Relaxed structures from a DFT study of Zn substituting for Cu at the (101)[010] symmetric tilt grain boundary in θ-CuAl2

They can include metastable forms and reference structures, such as a clean host or a free molecule. Learned potentials proposed many of the starting structures, and made any amorphous part.

A periodic cell (Al64Cu31Zn), relaxed in r2SCAN:
96
Lattice="12.0028 0 0 0 12.0028 0 0 0 9.5995" pbc="T T T"
Zn 0.001 -0.001 1.198
Cu 6.003 -0.001 1.198
Cu 3.007 3.007 1.198
Cu 8.996 3.008 1.199
Cu 0.001 6.001 1.198
Cu 6.002 6.001 1.198
Cu 3.007 8.996 1.197
Cu 8.995 8.996 1.197
Al 3.961 0.962 2.397
Al 9.902 0.975 2.429
Al 6.956 2.045 2.4
Al 0.976 2.099 2.428
Al 5.051 3.958 2.399
Al 11.04 3.961 2.398
Al 2.046 5.049 2.4
Al 8.045 5.053 2.4
Al 3.958 6.949 2.397
Al 9.958 6.954 2.398
Al 0.964 8.042 2.397
Al 6.952 8.044 2.398
Al 11.027 9.902 2.428
Al 5.048 9.957 2.4
Al 2.101 11.028 2.429
Al 8.043 11.041 2.398
Cu 0 0 3.583
Cu 6.001 0 3.599
Cu 3.016 3.006 3.603
Cu 8.997 3.015 3.603
Cu 0 6.002 3.599
Cu 6.001 6.002 3.599
Cu 3.008 8.987 3.602
Cu 8.988 8.995 3.602
Al 2.046 0.954 4.799
Al 8.046 0.956 4.801
Al 5.05 2.046 4.801
Al 11.049 2.047 4.799
Al 0.956 3.956 4.801
Al 6.954 3.958 4.799
Al 3.96 5.049 4.799
Al 9.959 5.049 4.801
Al 2.045 6.953 4.8
Al 8.044 6.953 4.799
Al 5.05 8.045 4.799
Al 11.048 8.046 4.801
Al 0.954 9.955 4.797
Al 6.954 9.957 4.799
Al 3.957 11.046 4.801
Al 9.957 11.049 4.797
Cu 0.001 -0.001 5.997
Cu 6.002 -0.001 5.997
Cu 3.002 3.003 5.998
Cu 9 3.003 5.998
Cu 0.001 6.001 5.998
Cu 6.002 6.001 5.998
Cu 3.003 9 5.997
Cu 9 9 5.997
Al 3.956 0.955 7.194
Al 9.957 0.953 7.197
Al 0.955 2.046 7.197
Al 6.955 2.045 7.195
Al 5.048 3.958 7.197
Al 11.046 3.957 7.195
Al 2.045 5.05 7.196
Al 8.046 5.05 7.197
Al 3.958 6.952 7.195
Al 9.958 6.952 7.194
Al 0.957 8.046 7.194
Al 6.955 8.043 7.196
Al 5.049 9.957 7.195
Al 11.048 9.956 7.197
Al 2.048 11.049 7.197
Al 8.048 11.048 7.194
Cu 0.001 0.001 8.412
Cu 6.001 0 8.396
Cu 3.008 3.015 8.392
Cu 8.989 3.006 8.393
Cu 0 6.002 8.397
Cu 6.001 6.001 8.397
Cu 3.016 8.995 8.392
Cu 8.997 8.987 8.392
Al 2.101 0.975 9.567
Al 8.042 0.963 9.598
Al 5.048 2.046 9.596
Al 11.028 2.101 9.568
Al 0.963 3.96 9.597
Al 6.95 3.957 9.597
Al 9.959 5.049 9.595
Al 3.959 5.052 9.597
Al 2.045 6.954 9.595
Al 8.044 6.951 9.597
Al 5.053 8.045 9.597
Al 11.04 8.042 9.598
Al 0.976 9.901 9.565
Al 6.955 9.957 9.595
Al 3.962 11.04 9.598
Al 9.903 11.027 9.566

A periodic cell (Al112Cu55Zn), relaxed in r2SCAN with the first 28 atoms held:
168
Lattice="9.0021 -3.8423 0 6.0014 7.6847 0 0 0 26.5595" pbc="T T T"
Cu 6.043 -1.487 0
Al 4.078 0.1 0
Al 10.079 0.101 0
Al 1.006 0.968 0
Al 7.007 0.969 0
Cu 3.042 2.355 0
Cu 9.043 2.356 0
Al 7.079 3.943 0
Al 13.08 3.943 0
Al 4.006 4.811 0
Al 10.007 4.811 0
Cu 6.042 6.198 0
Al 8.067 -1.391 1.569
Al 5.066 2.451 1.569
Al 11.068 2.452 1.569
Al 8.067 6.294 1.569
Cu 8.968 -3.787 1.955
Cu 5.968 0.055 1.955
Cu 11.969 0.055 1.955
Cu 8.968 3.897 1.955
Cu 8.968 -3.787 24.604
Cu 5.968 0.055 24.604
Cu 11.969 0.055 24.604
Cu 8.968 3.897 24.604
Al 8.067 -1.391 24.991
Al 5.066 2.451 24.991
Al 11.068 2.452 24.991
Al 8.067 6.294 24.991
Al 2.099 1.589 2.367
Al 8.102 1.588 2.367
Al 5.101 5.431 2.366
Al 11.102 5.431 2.367
Al 3.967 0.081 3.505
Al 9.968 0.08 3.506
Al 6.968 3.923 3.505
Al 12.969 3.923 3.506
Cu 9.002 -2.254 3.813
Cu 6.003 1.589 3.812
Cu 12.003 1.588 3.812
Cu 9.002 5.431 3.811
Al 6.96 -0.757 4.174
Al 3.959 3.084 4.174
Al 9.959 3.084 4.173
Al 6.959 6.927 4.174
Al 2.049 1.588 5.364
Al 8.049 1.589 5.367
Al 5.05 5.431 5.366
Al 11.05 5.43 5.364
Cu 3.004 -0.761 5.698
Cu 9.005 -0.76 5.701
Cu 6.005 3.083 5.7
Cu 12.005 3.081 5.699
Al 8.055 -3.105 6.039
Al 5.053 0.74 6.036
Al 11.055 0.739 6.041
Al 8.054 4.583 6.039
Al 6.96 -0.753 7.231
Al 3.964 3.089 7.231
Al 9.96 3.085 7.231
Al 6.963 6.93 7.237
Cu 3.011 0.743 7.571
Cu 9.011 0.745 7.577
Cu 6.013 4.591 7.575
Cu 12.013 4.586 7.57
Al 3.96 -1.607 7.907
Al 9.97 -1.604 7.903
Al 6.967 2.24 7.91
Al 12.97 2.241 7.91
Al 8.056 -3.091 9.103
Al 5.058 0.742 9.096
Al 11.057 0.745 9.101
Al 8.054 4.584 9.101
Cu 6.003 -1.597 9.451
Cu 3.027 2.241 9.451
Cu 9.012 2.235 9.469
Cu 6.009 6.089 9.468
Al 2.043 -0.095 9.773
Al 8.04 -0.1 9.772
Al 11.034 3.749 9.757
Al 5.051 3.753 9.767
Al 3.903 -1.606 10.911
Al 9.946 -1.59 10.86
Al 6.906 2.23 10.91
Al 12.901 2.247 10.909
Cu 6.04 -0.08 11.329
Cu 3.047 3.774 11.319
Cu 9.043 3.761 11.328
Cu 6.03 7.632 11.341
Al 6.834 -2.535 11.666
Al 9.92 1.347 11.722
Al 3.932 1.364 11.695
Al 6.961 5.221 11.689
Zn 8.922 -2.362 13.283
Al 5.007 -1.004 13.284
Al 11.058 -1.001 13.284
Al 1.978 -0.149 13.304
Al 7.875 -0.054 13.299
Cu 5.93 1.477 13.285
Cu 11.959 1.457 13.285
Al 14.064 2.732 13.284
Al 7.977 2.871 13.283
Al 4.928 3.717 13.301
Al 10.919 3.698 13.296
Cu 8.969 5.29 13.286
Al 9.918 1.343 14.848
Al 6.835 -2.537 14.904
Al 3.93 1.359 14.876
Al 6.955 5.213 14.881
Cu 6.036 -0.078 15.244
Cu 9.039 3.762 15.245
Cu 6.027 7.633 15.232
Cu 3.043 3.776 15.255
Al 3.903 -1.604 15.655
Al 9.947 -1.588 15.705
Al 6.906 2.233 15.655
Al 12.901 2.251 15.657
Al 2.043 -0.094 16.79
Al 8.04 -0.1 16.79
Al 11.035 3.749 16.806
Al 5.052 3.753 16.796
Cu 6.002 -1.596 17.118
Cu 3.027 2.243 17.117
Cu 9.012 2.235 17.1
Cu 6.01 6.09 17.101
Al 8.053 -3.09 17.467
Al 5.054 0.743 17.473
Al 11.054 0.747 17.469
Al 8.051 4.586 17.468
Al 3.962 -1.605 18.66
Al 9.972 -1.602 18.664
Al 6.968 2.243 18.657
Al 12.972 2.244 18.658
Cu 3.009 0.742 18.993
Cu 9.008 0.744 18.987
Cu 6.01 4.59 18.989
Cu 12.011 4.585 18.994
Al 6.963 -0.755 19.336
Al 3.966 3.089 19.336
Al 9.963 3.085 19.335
Al 6.965 6.93 19.33
Al 8.051 -3.105 20.525
Al 5.049 0.74 20.528
Al 11.05 0.741 20.523
Al 8.05 4.583 20.524
Cu 3.004 -0.761 20.867
Cu 9.006 -0.759 20.864
Cu 6.005 3.084 20.865
Cu 12.006 3.081 20.867
Al 2.045 1.585 21.199
Al 8.046 1.587 21.196
Al 5.046 5.429 21.197
Al 11.047 5.427 21.199
Al 6.961 -0.758 22.386
Al 3.961 3.084 22.387
Al 9.962 3.083 22.388
Al 6.96 6.926 22.387
Cu 9.001 -2.255 22.749
Cu 6.001 1.588 22.75
Cu 12.002 1.587 22.75
Cu 9.001 5.429 22.751
Al 3.965 0.08 23.061
Al 9.967 0.079 23.059
Al 6.965 3.922 23.061
Al 12.968 3.922 23.06
Al 2.099 1.586 24.195
Al 8.101 1.585 24.196
Al 5.1 5.428 24.196
Al 11.102 5.428 24.196

A periodic cell (Al112Cu55Zn), relaxed in r2SCAN with the first 28 atoms held:
168
Lattice="9.0021 -3.8423 0 6.0014 7.6847 0 0 0 26.5595" pbc="T T T"
Cu 6.043 -1.487 0
Al 4.078 0.1 0
Al 10.079 0.101 0
Al 1.006 0.968 0
Al 7.007 0.969 0
Cu 3.042 2.355 0
Cu 9.043 2.356 0
Al 7.079 3.943 0
Al 13.08 3.943 0
Al 4.006 4.811 0
Al 10.007 4.811 0
Cu 6.042 6.198 0
Al 8.067 -1.391 1.569
Al 5.066 2.451 1.569
Al 11.068 2.452 1.569
Al 8.067 6.294 1.569
Cu 8.968 -3.787 1.955
Cu 5.968 0.055 1.955
Cu 11.969 0.055 1.955
Cu 8.968 3.897 1.955
Cu 8.968 -3.787 24.604
Cu 5.968 0.055 24.604
Cu 11.969 0.055 24.604
Cu 8.968 3.897 24.604
Al 8.067 -1.391 24.991
Al 5.066 2.451 24.991
Al 11.068 2.452 24.991
Al 8.067 6.294 24.991
Al 2.1 1.589 2.367
Al 8.103 1.588 2.367
Al 5.102 5.431 2.365
Al 11.102 5.432 2.365
Al 3.969 0.083 3.506
Al 9.971 0.084 3.508
Al 6.969 3.924 3.506
Al 12.972 3.925 3.502
Cu 9.005 -2.25 3.813
Cu 6.004 1.591 3.812
Cu 12.006 1.59 3.811
Cu 9.003 5.433 3.812
Al 6.965 -0.752 4.175
Al 3.96 3.085 4.175
Al 9.961 3.086 4.173
Al 6.962 6.93 4.175
Al 2.051 1.591 5.37
Al 8.052 1.593 5.372
Al 5.05 5.433 5.363
Al 11.054 5.436 5.357
Cu 3.007 -0.757 5.701
Cu 9.013 -0.752 5.702
Cu 6.005 3.083 5.701
Cu 12.009 3.087 5.693
Al 8.066 -3.098 6.034
Al 5.056 0.742 6.038
Al 11.058 0.748 6.043
Al 8.055 4.584 6.037
Al 6.975 -0.737 7.232
Al 3.96 3.089 7.235
Al 9.965 3.099 7.232
Al 6.964 6.933 7.236
Cu 3.016 0.747 7.579
Cu 9.022 0.758 7.585
Cu 6.003 4.591 7.572
Cu 12.035 4.606 7.552
Al 3.982 -1.599 7.905
Al 9.974 -1.593 7.913
Al 6.974 2.246 7.918
Al 12.972 2.243 7.904
Al 8.071 -3.096 9.101
Al 5.063 0.749 9.101
Al 11.062 0.752 9.114
Al 8.047 4.608 9.066
Cu 6.035 -1.592 9.458
Cu 3.015 2.244 9.467
Cu 9.024 2.264 9.489
Cu 6.017 6.081 9.472
Al 11.127 3.746 9.701
Al 2.03 -0.082 9.766
Al 8.061 -0.081 9.777
Al 5.049 3.75 9.769
Al 9.915 -1.608 10.917
Al 3.94 -1.522 10.878
Al 6.882 2.223 10.917
Al 12.916 2.229 10.919
Cu 6.057 -0.083 11.34
Cu 3.056 3.764 11.337
Cu 6.042 7.616 11.336
Zn 9.149 3.78 11.351
Al 6.933 -2.487 11.713
Al 9.904 1.259 11.745
Al 3.941 1.365 11.714
Al 6.884 5.214 11.734
Cu 8.97 -2.377 13.289
Al 5.011 -1.012 13.289
Al 11.027 -1.02 13.29
Al 1.927 -0.134 13.295
Al 7.916 -0.133 13.326
Cu 5.949 1.456 13.294
Cu 11.948 1.46 13.286
Al 7.96 2.845 13.311
Al 13.969 2.884 13.291
Al 4.921 3.718 13.322
Cu 8.968 5.293 13.279
Al 10.987 3.724 13.542
Al 6.973 -2.449 14.885
Al 9.919 1.341 14.869
Al 3.927 1.35 14.869
Al 6.925 5.206 14.855
Cu 6.045 7.604 15.246
Cu 6.032 -0.074 15.252
Cu 3.035 3.763 15.25
Cu 9.015 3.763 15.258
Al 3.904 -1.608 15.658
Al 9.91 -1.607 15.656
Al 6.895 2.231 15.68
Al 12.907 2.232 15.655
Al 2.04 -0.102 16.796
Al 8.042 -0.104 16.797
Al 5.033 3.745 16.798
Al 11.04 3.742 16.784
Cu 6.004 -1.607 17.11
Cu 3.004 2.232 17.108
Cu 9.005 2.231 17.111
Cu 6.004 6.077 17.105
Al 8.047 -3.107 17.47
Al 5.045 0.739 17.474
Al 11.046 0.737 17.467
Al 8.043 4.582 17.47
Al 3.959 -1.608 18.659
Al 9.961 -1.609 18.658
Al 6.961 2.235 18.663
Al 12.962 2.234 18.658
Cu 3.001 0.738 18.991
Cu 9.004 0.737 18.992
Cu 6.003 4.582 18.99
Cu 12.003 4.579 18.988
Al 6.958 -0.762 19.334
Al 3.957 3.081 19.333
Al 9.958 3.081 19.33
Al 6.958 6.924 19.333
Al 8.045 -3.107 20.524
Al 5.045 0.736 20.525
Al 11.047 0.734 20.523
Al 8.046 4.579 20.524
Cu 2.999 -0.763 20.866
Cu 9.001 -0.765 20.866
Cu 6 3.08 20.866
Cu 12 3.079 20.864
Al 2.041 1.583 21.198
Al 8.043 1.583 21.198
Al 5.042 5.426 21.197
Al 11.044 5.425 21.196
Al 6.957 -0.762 22.387
Al 3.957 3.081 22.387
Al 9.958 3.081 22.387
Al 6.957 6.923 22.387
Cu 8.998 -2.257 22.75
Cu 5.998 1.585 22.75
Cu 11.999 1.585 22.749
Cu 8.998 5.428 22.75
Al 3.963 0.078 23.06
Al 9.964 0.077 23.061
Al 6.963 3.92 23.06
Al 12.964 3.92 23.06
Al 2.098 1.585 24.196
Al 8.1 1.586 24.195
Al 5.098 5.428 24.195
Al 11.1 5.428 24.195

A slab (Al112Cu55Zn), relaxed in r2SCAN with the first 28 atoms held:
168
Lattice="9.0021 -3.8423 0 6.0014 7.6847 0 0 0 38.04" pbc="T T F"
Cu 5.957 0.001 16.125
Cu 11.958 0.001 16.125
Cu 8.958 3.843 16.125
Cu 14.96 3.843 16.125
Al 8.061 -1.443 16.526
Al 5.061 2.399 16.526
Al 11.062 2.399 16.526
Al 8.061 6.241 16.526
Cu 6.03 -1.553 18.077
Al 4.078 0.04 18.078
Al 10.079 0.041 18.078
Al 1.004 0.894 18.084
Al 7.005 0.895 18.084
Cu 3.03 2.289 18.077
Cu 9.031 2.29 18.077
Al 7.079 3.883 18.078
Al 13.08 3.883 18.078
Al 4.005 4.737 18.084
Al 10.006 4.737 18.084
Cu 6.03 6.132 18.077
Al 8.042 -1.456 19.645
Al 5.041 2.386 19.645
Al 11.043 2.386 19.645
Al 8.042 6.228 19.645
Cu 5.951 -0.002 20.035
Cu 11.953 -0.001 20.035
Cu 8.952 3.841 20.035
Cu 14.954 3.84 20.035
Al 7.317 -2.094 6.498
Al 4.316 1.748 6.497
Al 10.317 1.747 6.498
Al 7.317 5.591 6.497
Cu 5.971 -0.023 6.761
Cu 11.973 -0.023 6.761
Cu 8.972 3.82 6.761
Cu 14.973 3.82 6.761
Al 3.993 -1.565 7.144
Al 9.995 -1.565 7.144
Al 6.994 2.277 7.144
Al 12.995 2.277 7.144
Al 2.011 -0.076 8.304
Al 8.013 -0.076 8.304
Al 5.012 3.766 8.304
Al 11.013 3.766 8.304
Cu 5.999 -1.617 8.653
Cu 2.998 2.225 8.653
Cu 8.999 2.225 8.653
Cu 5.998 6.067 8.653
Al 8.016 -3.142 9.006
Al 5.016 0.701 9.006
Al 11.017 0.7 9.006
Al 8.016 4.543 9.006
Al 3.956 -1.641 10.179
Al 9.958 -1.641 10.178
Al 6.957 2.201 10.179
Al 12.958 2.201 10.179
Cu 2.98 0.693 10.528
Cu 8.982 0.693 10.529
Cu 5.981 4.535 10.528
Cu 11.983 4.535 10.528
Al 6.946 -0.8 10.855
Al 3.945 3.042 10.855
Al 9.946 3.042 10.855
Al 6.946 6.884 10.855
Al 8.028 -3.154 12.045
Al 5.027 0.688 12.045
Al 11.029 0.688 12.045
Al 8.028 4.53 12.045
Cu 2.983 -0.81 12.396
Cu 8.985 -0.811 12.396
Cu 5.984 3.032 12.396
Cu 11.986 3.032 12.396
Al 2.025 1.539 12.72
Al 8.026 1.539 12.72
Al 5.025 5.381 12.72
Al 11.027 5.381 12.72
Al 6.94 -0.813 13.909
Al 3.939 3.03 13.908
Al 9.941 3.029 13.908
Al 6.94 6.872 13.909
Cu 8.983 -2.309 14.27
Cu 5.982 1.534 14.27
Cu 11.984 1.534 14.27
Cu 8.983 5.376 14.27
Al 3.95 0.021 14.591
Al 9.951 0.021 14.591
Al 6.95 3.863 14.591
Al 12.952 3.863 14.591
Al 2.083 1.532 15.72
Al 8.084 1.532 15.72
Al 5.084 5.374 15.72
Al 11.085 5.374 15.72
Al 2.079 1.533 20.45
Al 5.08 5.375 20.45
Al 8.079 1.534 20.451
Al 11.08 5.375 20.451
Al 3.944 0.029 21.577
Al 9.947 0.027 21.575
Al 6.945 3.87 21.577
Al 12.947 3.869 21.574
Cu 8.982 -2.309 21.892
Cu 5.981 1.534 21.894
Cu 11.983 1.532 21.893
Cu 8.981 5.376 21.895
Al 6.941 -0.812 22.249
Al 3.941 3.03 22.25
Al 9.943 3.031 22.248
Al 6.942 6.873 22.249
Al 2.032 1.532 23.436
Al 8.034 1.533 23.433
Al 5.034 5.375 23.435
Al 11.034 5.374 23.433
Cu 2.985 -0.814 23.778
Cu 8.987 -0.816 23.773
Cu 5.986 3.029 23.778
Cu 11.988 3.025 23.773
Al 8.035 -3.16 24.118
Al 5.032 0.686 24.121
Al 11.035 0.683 24.12
Al 8.033 4.528 24.124
Al 6.949 -0.81 25.306
Al 3.949 3.034 25.312
Al 9.951 3.031 25.31
Al 6.945 6.877 25.316
Cu 2.985 0.69 25.643
Cu 8.987 0.687 25.636
Cu 5.987 4.535 25.643
Cu 11.991 4.529 25.634
Al 3.949 -1.658 25.985
Al 9.95 -1.654 25.988
Al 6.952 2.189 25.988
Al 12.954 2.19 25.99
Al 8.043 -3.147 27.175
Al 5.041 0.696 27.162
Al 11.041 0.692 27.162
Al 8.036 4.538 27.171
Cu 6.001 -1.656 27.495
Cu 3.004 2.191 27.508
Cu 9.006 2.183 27.505
Cu 6.001 6.037 27.517
Al 8.042 -0.163 27.848
Al 11.043 3.682 27.847
Al 2.028 -0.148 27.851
Al 5.034 3.694 27.854
Al 3.973 -1.655 29.017
Al 6.972 2.191 29.026
Al 12.985 2.202 29.044
Al 9.984 -1.651 29.05
Cu 5.996 -0.127 29.362
Cu 2.987 3.716 29.38
Cu 8.99 3.714 29.371
Cu 5.994 7.587 29.41
Al 6.964 -2.431 29.718
Al 3.997 1.423 29.729
Al 9.982 1.417 29.718
Al 6.965 5.255 29.739
Al 2.074 -0.122 30.805
Al 7.982 -0.026 30.866
Al 4.99 3.77 30.901
Al 10.994 3.768 30.887
Cu 6.008 1.47 31.273
Cu 12.009 1.471 31.267
Cu 9.03 5.292 31.266
Zn 9.006 -2.408 31.536
Al 4.72 -0.638 31.524
Al 7.667 3.241 31.533
Al 10.677 -0.534 31.551
Al 13.636 3.203 31.555

A slab (Al112Cu55Zn), relaxed in r2SCAN with the first 28 atoms held:
168
Lattice="9.0021 -3.8423 0 6.0014 7.6847 0 0 0 38.04" pbc="T T F"
Cu 5.957 0.001 16.125
Cu 11.958 0.001 16.125
Cu 8.958 3.843 16.125
Cu 14.96 3.843 16.125
Al 8.061 -1.443 16.526
Al 5.061 2.399 16.526
Al 11.062 2.399 16.526
Al 8.061 6.241 16.526
Cu 6.03 -1.553 18.077
Al 4.078 0.04 18.078
Al 10.079 0.041 18.078
Al 1.004 0.894 18.084
Al 7.005 0.895 18.084
Cu 3.03 2.289 18.077
Cu 9.031 2.29 18.077
Al 7.079 3.883 18.078
Al 13.08 3.883 18.078
Al 4.005 4.737 18.084
Al 10.006 4.737 18.084
Cu 6.03 6.132 18.077
Al 8.042 -1.456 19.645
Al 5.041 2.386 19.645
Al 11.043 2.386 19.645
Al 8.042 6.228 19.645
Cu 5.951 -0.002 20.035
Cu 11.953 -0.001 20.035
Cu 8.952 3.841 20.035
Cu 14.954 3.84 20.035
Al 10.418 1.812 6.395
Al 7.275 -2.145 6.476
Al 4.258 1.702 6.481
Al 7.288 5.566 6.489
Cu 5.948 -0.048 6.732
Cu 11.965 -0.039 6.74
Cu 8.959 3.799 6.746
Cu 14.978 3.812 6.745
Al 3.97 -1.583 7.136
Al 9.981 -1.581 7.136
Al 6.931 2.261 7.055
Al 13.028 2.26 7.109
Al 2.001 -0.092 8.302
Al 7.967 -0.142 8.29
Al 5.006 3.746 8.297
Al 11.073 3.777 8.268
Cu 5.977 -1.623 8.65
Cu 2.992 2.207 8.644
Zn 8.995 2.209 8.603
Cu 5.979 6.067 8.653
Al 8.01 -3.143 8.998
Al 5.002 0.688 8.988
Al 11.06 0.671 8.984
Al 7.987 4.586 9.007
Al 3.943 -1.648 10.177
Al 9.946 -1.64 10.168
Al 6.897 2.195 10.196
Al 12.947 2.201 10.178
Cu 2.969 0.688 10.526
Cu 8.977 0.708 10.5
Cu 5.968 4.531 10.527
Cu 11.972 4.531 10.527
Al 6.934 -0.795 10.85
Al 3.935 3.036 10.854
Al 9.951 3.06 10.896
Al 6.932 6.884 10.859
Al 8.022 -3.148 12.043
Al 5.018 0.686 12.045
Al 11.025 0.69 12.034
Al 8.013 4.533 12.046
Cu 2.978 -0.812 12.395
Cu 8.98 -0.803 12.383
Cu 5.971 3.035 12.405
Cu 11.99 3.032 12.403
Al 2.017 1.541 12.714
Al 8.025 1.544 12.709
Al 5.021 5.381 12.722
Al 11.024 5.382 12.722
Al 6.941 -0.811 13.906
Al 3.932 3.025 13.911
Al 9.94 3.028 13.913
Al 6.938 6.873 13.909
Cu 8.981 -2.305 14.266
Cu 5.982 1.532 14.271
Cu 11.982 1.533 14.272
Cu 8.98 5.375 14.27
Al 3.948 0.02 14.59
Al 9.95 0.022 14.583
Al 6.948 3.863 14.595
Al 12.952 3.866 14.592
Al 2.08 1.534 15.717
Al 8.085 1.53 15.72
Al 5.082 5.376 15.722
Al 11.083 5.376 15.719
Al 2.079 1.534 20.449
Al 8.081 1.533 20.449
Al 5.08 5.376 20.45
Al 11.081 5.376 20.45
Al 3.946 0.029 21.575
Al 9.948 0.029 21.575
Al 6.947 3.871 21.575
Al 12.949 3.872 21.575
Cu 8.985 -2.308 21.893
Cu 5.984 1.534 21.893
Cu 11.985 1.534 21.893
Cu 8.984 5.377 21.893
Al 6.945 -0.811 22.249
Al 3.944 3.032 22.249
Al 9.946 3.032 22.25
Al 6.945 6.874 22.249
Al 2.037 1.533 23.433
Al 8.039 1.533 23.433
Al 5.038 5.375 23.433
Al 11.039 5.375 23.432
Cu 2.991 -0.813 23.775
Cu 8.992 -0.813 23.775
Cu 5.991 3.029 23.775
Cu 11.993 3.029 23.775
Al 8.04 -3.156 24.12
Al 5.039 0.686 24.12
Al 11.04 0.686 24.12
Al 8.04 4.528 24.12
Al 6.955 -0.807 25.311
Al 3.954 3.035 25.311
Al 9.955 3.035 25.311
Al 6.955 6.877 25.311
Cu 2.993 0.691 25.638
Cu 8.994 0.691 25.638
Cu 5.994 4.533 25.638
Cu 11.995 4.534 25.638
Al 3.958 -1.652 25.986
Al 9.959 -1.652 25.986
Al 6.958 2.19 25.986
Al 12.96 2.19 25.986
Al 8.047 -3.146 27.166
Al 5.046 0.696 27.166
Al 11.047 0.696 27.166
Al 8.047 4.539 27.166
Cu 6.009 -1.654 27.506
Cu 3.008 2.188 27.506
Cu 9.01 2.188 27.506
Cu 6.009 6.03 27.506
Al 2.041 -0.154 27.849
Al 8.042 -0.154 27.849
Al 5.041 3.688 27.849
Al 11.043 3.688 27.849
Al 3.982 -1.653 29.033
Al 9.983 -1.653 29.033
Al 6.982 2.189 29.033
Al 12.984 2.189 29.032
Cu 5.997 -0.124 29.372
Cu 2.997 3.719 29.371
Cu 8.998 3.718 29.371
Cu 5.997 7.561 29.371
Al 6.981 -2.429 29.731
Al 3.98 1.414 29.732
Al 9.981 1.414 29.732
Al 6.98 5.256 29.732
Al 2.001 -0.08 30.885
Al 8.003 -0.079 30.884
Al 5.002 3.763 30.885
Al 11.003 3.763 30.885
Cu 9.025 -2.378 31.267
Cu 6.025 1.465 31.267
Cu 12.026 1.465 31.267
Cu 9.025 5.307 31.267
Al 4.68 -0.602 31.532
Al 10.682 -0.602 31.533
Al 7.681 3.24 31.532
Al 13.684 3.24 31.532
